Relaxed crystal structures

Cr3Ge (Pm-3n), relaxed in r2SCAN:
{"group": "Pm-3n", "cell": {"a": 4.676}, "sites": [["Cr", "6c", 0.25, 0, 0.5], ["Ge", "2a", 0, 0, 0]]}

Cr47Ge16 (P-4m2), no spin, relaxed in r2SCAN:
{"group": "P-4m2", "cell": {"a": 9.09, "c": 9.06}, "sites": [["Cr", "2e", 0, 0, 0.246], ["Cr", "1d", 0, 0, 0.5], ["Cr", "1b", 0.5, 0.5, 0], ["Cr", "1c", 0.5, 0.5, 0.5], ["Cr", "2f", 0.5, 0.5, 0.2502], ["Cr", "2g", 0, 0.5, 0.0004], ["Cr", "2g", 0, 0.5, 0.2517], ["Cr", "2g", 0, 0.5, 0.5013], ["Cr", "2g", 0, 0.5, 0.7529], ["Cr", "8l", 0.1256, 0.2522, 0.1289], ["Cr", "8l", 0.3751, 0.2485, 0.1247], ["Cr", "8l", 0.1251, 0.2505, 0.6278], ["Cr", "8l", 0.3749, 0.2497, 0.6248], ["Ge", "4j", 0.241, 0, 0.1172], ["Ge", "4j", 0.2485, 0, 0.6222], ["Ge", "4k", 0.2506, 0.5, 0.1251], ["Ge", "4k", 0.2501, 0.5, 0.6253]]}
